Relaxed structures: Fm-3m NbN(100) on P21/c LaTaO4(001)

9 cells of NbN(100) on 2 of LaTaO4(001), with [011] along [1-10]; the film is strained by +1.4% and −4.2% in the plane and +0.8% along its normal. The learned potential PET-MAD placed the film on the substrate, for up to three pairs of terminations. DFT then relaxed up to 6 Å on each side of the interface, with the rest of the substrate held and the rest of the film rigid, and the same atoms of each slab alone.

The interface (20 La, 54 N, 54 Nb, 80 O and 20 Ta atoms), relaxed in r2SCAN+rVV10:
228
Lattice="5.5612 7.6174 0 -5.5612 7.6174 0 0 0 44.8" pbc="T T F"
O -0.887 6.213 6.6
O -0.887 13.83 6.6
La 1.226 5.047 6.978
La 1.226 12.664 6.978
O -2.904 10.376 7.16
O 2.657 10.376 7.16
O 0.158 3.07 7.46
O -3.309 7.516 7.537
O 2.252 7.516 7.537
O 0.158 10.687 7.46
Ta -4.165 9.219 7.894
Ta 1.396 9.219 7.894
Ta -1.442 6.748 8.276
Ta 4.119 6.748 8.276
O -0.425 0.768 8.401
O -0.425 8.386 8.401
O -2.749 5.225 8.666
O 2.813 5.225 8.666
O -0.045 5.518 8.921
O -0.045 13.135 8.921
La -1.473 3.267 9.151
La -1.473 10.884 9.151
O -3.572 9.489 9.632
O 1.989 9.489 9.632
O -1.823 7.113 10.416
O 3.739 7.113 10.416
La -4.018 5.932 10.718
La 1.544 5.932 10.718
O 0.052 3.439 11.005
O 0.052 11.057 11.005
O 2.677 3.899 11.27
O 2.677 11.516 11.27
Ta 1.48 2.319 11.585
O -5.053 8.255 11.6
O 0.508 8.255 11.6
Ta 1.48 9.936 11.585
O -2.31 9.197 12.208
O 3.252 9.197 12.208
Ta -1.301 7.521 12.278
Ta 4.26 7.521 12.278
O -0.092 5.933 12.522
O -0.092 13.55 12.522
O -2.725 6.33 12.761
O 2.836 6.33 12.761
La -1.271 3.959 13.073
La -1.271 11.577 13.073
O 0.921 2.684 13.41
O 0.921 10.301 13.41
O -0.921 7.916 14.204
O 4.64 7.916 14.204
La -4.29 6.64 14.541
La 1.271 6.64 14.541
O -2.836 4.269 14.853
O 2.725 4.269 14.853
O 0.092 4.666 15.092
O 0.092 12.284 15.092
Ta 1.301 3.078 15.336
Ta 1.301 10.696 15.336
O -3.252 9.02 15.406
O 2.31 9.02 15.406
O -0.471 2.352 16.03
O -0.471 9.969 16.03
Ta -1.479 8.294 16.1
Ta 4.082 8.294 16.1
O -2.689 6.706 16.344
O 2.873 6.706 16.344
O -0.055 7.103 16.583
O -0.056 14.72 16.583
La -1.509 4.732 16.895
La -1.509 12.349 16.895
O 1.86 3.456 17.233
O 1.86 11.074 17.233
O -1.86 8.688 18.026
O 3.701 8.688 18.026
La -4.052 7.413 18.364
La 1.509 7.413 18.364
O 0.055 5.042 18.675
O 0.055 12.659 18.675
O -2.873 5.439 18.915
O 2.689 5.439 18.915
O 0.471 2.175 19.229
Ta 1.479 3.851 19.158
O 0.471 9.793 19.229
Ta 1.479 11.468 19.158
O -2.266 3.138 19.817
O -2.288 10.76 19.809
Ta -1.296 9.08 19.95
Ta 4.24 9.058 19.881
O -0.073 7.509 20.189
O 5.413 7.452 20.16
O -2.725 7.893 20.391
O 2.784 7.979 20.438
La -1.274 5.483 20.646
La -1.246 13.011 20.713
O 0.951 11.797 21.038
O 1 4.202 21.104
O -0.855 1.876 21.855
O -0.923 9.527 21.851
La -4.294 8.028 22.191
La 1.186 8.244 22.223
O -2.865 5.836 22.385
O 2.686 6.011 22.468
O -0.026 6.146 22.556
O 0.067 13.673 22.718
O 2.427 10.488 22.942
Ta 1.388 12.158 23.047
Ta 1.33 4.784 23.063
O -3.053 10.941 23.368
Ta -1.357 2.172 23.668
O -0.255 11.383 23.845
O -2.705 8.339 23.86
Ta -1.446 9.786 23.888
O -0.103 0.828 24.129
O -0.457 3.783 24.127
O -0.125 8.46 24.192
La -1.48 6.348 24.314
La 3.999 6.38 24.421
O 2.998 8.608 24.682
O -3.457 5.047 24.765
O 1.476 5.711 24.761
N -1.616 10.021 25.989
N -3.276 7.429 26.632
N 0.885 8.26 26.728
N 0.153 12.547 26.706
N 1.475 3.93 26.809
N -0.974 5.792 26.781
N 2.695 10.774 26.791
N -0.322 1.467 26.925
Nb -3.221 5.271 26.884
Nb 1.24 6.023 26.914
N 3.453 6.52 26.866
Nb 2.887 8.661 26.9
Nb -0.669 3.584 27.034
Nb -1.181 8.091 26.975
Nb -3.647 9.504 26.951
Nb 0.521 10.442 26.953
Nb -1.919 11.864 27.036
Nb 0.2 14.677 27.056
Nb -1 5.687 28.918
Nb -3.44 7.393 28.919
Nb 0.936 8.222 28.945
Nb 0.316 12.477 28.944
Nb 1.67 4.124 29.013
Nb 3.265 6.588 28.964
Nb -1.57 9.941 29.031
Nb 2.916 10.77 28.992
Nb -0.39 1.595 29.065
N -1.281 7.798 29.1
N -3.752 9.55 29.101
N 0.663 10.363 29.1
N -0.494 3.684 29.205
N -3.115 5.265 29.17
N 1.122 6.145 29.201
N 3.066 8.671 29.154
N -1.769 12.125 29.194
N -0.093 14.623 29.152
N -3.459 7.416 31.209
N 0.848 8.242 31.247
N 0.267 12.477 31.238
N -0.38 1.468 31.287
N 1.526 4.008 31.271
N -1.002 5.717 31.259
N 3.344 6.545 31.279
N -1.587 9.931 31.26
N 2.751 10.812 31.276
Nb -0.652 3.608 31.462
Nb -3.178 5.319 31.465
Nb 1.146 6.108 31.463
Nb -1.311 7.819 31.48
Nb 2.983 8.655 31.477
Nb -3.775 9.501 31.473
Nb 0.575 10.364 31.462
Nb -1.88 12.037 31.468
Nb -0.058 14.579 31.466
Nb -0.093 1.619 33.56
N -0.402 3.735 33.56
Nb 1.761 4.158 33.56
N -2.873 5.428 33.56
Nb -0.711 5.851 33.56
N 1.452 6.274 33.56
Nb 3.615 6.697 33.56
Nb -3.183 7.544 33.56
N -1.02 7.967 33.56
Nb 1.143 8.39 33.56
N 3.306 8.813 33.56
N -3.491 9.659 33.56
Nb -1.329 10.083 33.56
N 0.834 10.506 33.56
Nb 2.997 10.929 33.56
N -1.638 12.199 33.56
Nb 0.525 12.622 33.56
N 0.216 14.738 33.56
N -0.094 1.617 35.732
N 1.76 4.156 35.732
N -0.712 5.849 35.732
N 3.614 6.696 35.732
N -3.183 7.542 35.732
N 1.142 8.388 35.732
N -1.33 10.081 35.732
N 2.996 10.927 35.732
N 0.524 12.62 35.732
Nb -0.404 3.735 35.94
Nb -2.875 5.427 35.94
Nb 1.45 6.274 35.94
Nb -1.022 7.966 35.94
Nb 3.304 8.813 35.94
Nb -3.493 9.659 35.94
Nb 0.832 10.505 35.94
Nb -1.64 12.198 35.94
Nb 0.214 14.737 35.94
Nb -0.107 1.617 37.869
Nb 1.747 4.156 37.869
Nb -0.725 5.849 37.869
Nb 3.601 6.695 37.869
Nb -3.196 7.542 37.869
Nb 1.129 8.388 37.869
Nb -1.343 10.081 37.869
Nb 2.983 10.927 37.869
Nb 0.511 12.62 37.869
N -0.416 3.732 38.154
N -2.888 5.425 38.154
N 1.438 6.272 38.154
N -1.034 7.964 38.154
N 3.292 8.811 38.154
N -3.505 9.657 38.154
N 0.82 10.504 38.154
N -1.652 12.196 38.154
N 0.202 14.735 38.154

The strained slab of Fm-3m NbN(100) alone (54 N and 54 Nb atoms), relaxed in r2SCAN+rVV10:
108
Lattice="5.5612 7.6174 0 -5.5612 7.6174 0 0 0 25.6" pbc="T T F"
N -0.435 1.439 7.07
N 1.414 3.974 7.064
N -1.054 5.673 7.066
N 3.268 6.515 7.061
N -3.532 7.358 7.066
N 0.798 8.207 7.067
N -1.673 9.904 7.062
N 2.65 10.744 7.062
N 0.182 12.44 7.066
Nb -0.762 3.552 7.43
Nb -3.223 5.244 7.428
Nb 1.099 6.092 7.429
Nb -1.38 7.786 7.429
Nb 2.953 8.631 7.428
Nb -3.839 9.478 7.43
Nb 0.476 10.321 7.43
Nb -1.994 12.017 7.427
Nb -0.146 14.552 7.43
Nb -0.311 1.482 9.376
Nb 1.532 4.021 9.374
Nb -0.931 5.71 9.375
Nb 3.397 6.559 9.373
Nb -3.403 7.41 9.374
Nb 0.92 8.253 9.376
Nb -1.546 9.941 9.373
Nb 2.774 10.795 9.372
Nb 0.299 12.486 9.375
N -0.627 3.597 9.559
N -3.1 5.295 9.553
N 1.23 6.142 9.556
N -1.241 7.828 9.556
N 3.084 8.679 9.553
N -3.712 9.528 9.557
N 0.613 10.374 9.558
N -1.866 12.059 9.553
N -0.004 14.605 9.558
N -0.411 1.449 11.624
N 1.442 3.984 11.62
N -1.031 5.678 11.623
N 3.296 6.523 11.62
N -3.5 7.37 11.62
N 0.826 8.217 11.622
N -1.648 9.909 11.621
N 2.676 10.755 11.619
N 0.206 12.451 11.623
Nb -0.743 3.555 11.846
Nb -3.212 5.247 11.844
Nb 1.115 6.091 11.845
Nb -1.357 7.785 11.845
Nb 2.969 8.633 11.842
Nb -3.829 9.478 11.845
Nb 0.494 10.324 11.846
Nb -1.976 12.016 11.844
Nb -0.123 14.558 11.844
Nb -0.065 1.585 13.921
N -0.374 3.701 13.921
Nb 1.789 4.124 13.921
N -2.846 5.394 13.921
Nb -0.683 5.817 13.921
N 1.48 6.24 13.921
Nb 3.642 6.663 13.921
Nb -3.155 7.51 13.921
N -0.992 7.933 13.921
Nb 1.171 8.356 13.921
N 3.333 8.78 13.921
N -3.463 9.626 13.921
Nb -1.301 10.049 13.921
N 0.862 10.472 13.921
Nb 3.025 10.895 13.921
N -1.61 12.165 13.921
Nb 0.553 12.588 13.921
N 0.244 14.704 13.921
N -0.066 1.584 16.093
N 1.788 4.123 16.093
N -0.684 5.816 16.093
N 3.642 6.662 16.093
N -3.155 7.508 16.093
N 1.17 8.355 16.093
N -1.302 10.047 16.093
N 3.024 10.894 16.093
N 0.552 12.586 16.093
Nb -0.376 3.701 16.302
Nb -2.847 5.394 16.302
Nb 1.478 6.24 16.302
Nb -0.994 7.933 16.302
Nb 3.332 8.779 16.302
Nb -3.465 9.625 16.302
Nb 0.86 10.472 16.302
Nb -1.612 12.165 16.302
Nb 0.242 14.704 16.302
Nb -0.079 1.583 18.23
Nb 1.775 4.122 18.23
Nb -0.697 5.815 18.23
Nb 3.629 6.661 18.23
Nb -3.168 7.508 18.23
Nb 1.157 8.354 18.23
Nb -1.315 10.047 18.23
Nb 3.011 10.893 18.23
Nb 0.539 12.586 18.23
N -0.388 3.699 18.516
N -2.86 5.392 18.516
N 1.466 6.238 18.516
N -1.006 7.931 18.516
N 3.319 8.777 18.516
N -3.478 9.623 18.516
N 0.848 10.47 18.516
N -1.624 12.163 18.516
N 0.23 14.702 18.516
